Relaxed structures: LaOI on Bi2Se3

In the stack, the two sheets are strained by up to about 3% to share a cell.

The stack (Bi30I26La26O26Se45), relaxed in r2SCAN+rVV10:
153
Lattice="14.908 0 0 -0.2862 14.9052 0 0 0 30.7804" pbc="T T F"
Se 14.897 0.011 7.002
Se 10.901 1.005 7.002
Se 6.909 1.998 7.002
Se 2.914 2.993 7.002
Se 13.826 3.986 7.002
Se 9.833 4.978 7.002
Se 5.838 5.973 7.002
Se 1.842 6.967 7.002
Se 12.758 7.959 7.003
Se 8.762 8.954 7.002
Se 4.767 9.948 7.002
Se 0.774 10.94 7.002
Se 11.686 11.935 7.002
Se 7.69 12.929 7.002
Se 3.698 13.922 7.002
Bi 8.609 0.331 8.558
Bi 4.613 1.324 8.558
Bi 0.617 2.317 8.558
Bi 11.533 3.312 8.558
Bi 7.537 4.305 8.558
Bi 3.541 5.299 8.557
Bi 14.456 6.294 8.559
Bi 10.462 7.286 8.558
Bi 6.467 8.28 8.557
Bi 2.473 9.275 8.559
Bi 13.386 10.268 8.559
Bi 9.392 11.262 8.558
Bi 5.398 12.255 8.558
Bi 1.402 13.249 8.558
Bi 12.316 14.242 8.559
Se 2.307 0.665 10.501
Se 13.224 1.658 10.501
Se 9.226 2.65 10.504
Se 5.233 3.644 10.504
Se 1.24 4.638 10.505
Se 12.15 5.628 10.505
Se 8.156 6.623 10.504
Se 4.162 7.618 10.505
Se 0.165 8.607 10.502
Se 11.078 9.604 10.501
Se 7.084 10.599 10.502
Se 3.089 11.59 10.501
Se 14.002 12.588 10.499
Se 10.011 13.582 10.499
Se 6.014 14.574 10.502
Bi 14.905 0.001 12.447
Bi 10.915 0.993 12.444
Bi 6.92 1.99 12.443
Bi 12.767 7.951 12.449
Bi 4.779 9.936 12.445
Bi 0.785 10.933 12.44
Bi 11.696 11.926 12.448
Bi 7.706 12.917 12.44
Bi 3.71 13.915 12.437
Bi 2.921 2.981 12.452
Bi 13.836 3.973 12.451
Bi 9.842 4.97 12.451
Bi 5.847 5.962 12.456
Bi 1.852 6.955 12.452
Bi 8.772 8.944 12.454
Se 8.63 0.324 13.991
Se 4.627 1.302 14.001
Se 0.634 2.306 14.017
Se 11.551 3.302 14.008
Se 7.549 4.289 14.013
Se 3.554 5.289 14.021
Se 14.465 6.29 14.013
Se 10.465 7.276 14.011
Se 6.475 8.273 14.018
Se 2.477 9.277 14
Se 13.385 10.254 13.998
Se 9.4 11.253 14.011
Se 5.409 12.256 13.985
Se 1.408 13.227 13.99
Se 12.329 14.231 14.01
I 7.75 0.167 17.623
I 13.474 1.318 17.592
I 4.277 2.475 17.614
I 9.982 3.611 17.601
I 0.797 4.754 17.595
I 6.505 5.905 17.597
I 12.226 7.05 17.598
I 3.028 8.185 17.613
I 8.735 9.339 17.594
I 14.461 10.493 17.615
I 5.247 11.625 17.63
I 10.961 12.78 17.594
I 1.773 13.94 17.626
La 10.62 0.744 19.501
La 1.424 1.891 19.501
La 7.134 3.039 19.501
La 12.849 4.184 19.499
La 3.651 5.329 19.499
La 9.363 6.476 19.5
La 0.167 7.622 19.501
La 5.879 8.767 19.501
La 11.59 9.915 19.5
La 2.395 11.062 19.503
La 8.107 12.208 19.502
La 13.815 13.355 19.502
La 4.622 14.503 19.504
O 0.309 0.17 20.699
O 3.167 0.744 20.69
O 6.021 1.317 20.701
O 8.878 1.891 20.688
O 11.734 2.463 20.698
O 14.589 3.036 20.688
O 2.536 3.609 20.701
O 5.394 4.183 20.688
O 8.25 4.758 20.699
O 11.106 5.331 20.687
O 13.962 5.903 20.698
O 1.908 6.475 20.688
O 4.765 7.049 20.699
O 7.622 7.622 20.688
O 10.478 8.196 20.699
O 13.332 8.77 20.689
O 1.28 9.343 20.699
O 4.136 9.914 20.689
O 6.994 10.487 20.7
O 9.848 11.061 20.687
O 12.704 11.636 20.697
O 0.651 12.21 20.689
O 3.509 12.782 20.701
O 6.365 13.355 20.689
O 9.22 13.928 20.698
O 12.075 14.501 20.687
La 7.763 0.171 21.886
La 13.476 1.316 21.888
La 4.279 2.463 21.887
La 9.991 3.61 21.887
La 0.796 4.756 21.887
La 6.506 5.903 21.887
La 12.219 7.05 21.887
La 3.023 8.195 21.887
La 8.735 9.341 21.888
La 14.447 10.489 21.887
La 5.251 11.635 21.885
La 10.961 12.781 21.888
La 1.766 13.928 21.887
I 10.62 0.743 23.783
I 1.423 1.89 23.783
I 7.135 3.037 23.783
I 12.848 4.183 23.783
I 3.651 5.329 23.784
I 9.363 6.476 23.783
I 0.167 7.623 23.783
I 5.879 8.769 23.783
I 11.59 9.916 23.783
I 2.394 11.062 23.783
I 8.106 12.209 23.783
I 13.818 13.355 23.783
I 4.622 14.502 23.784
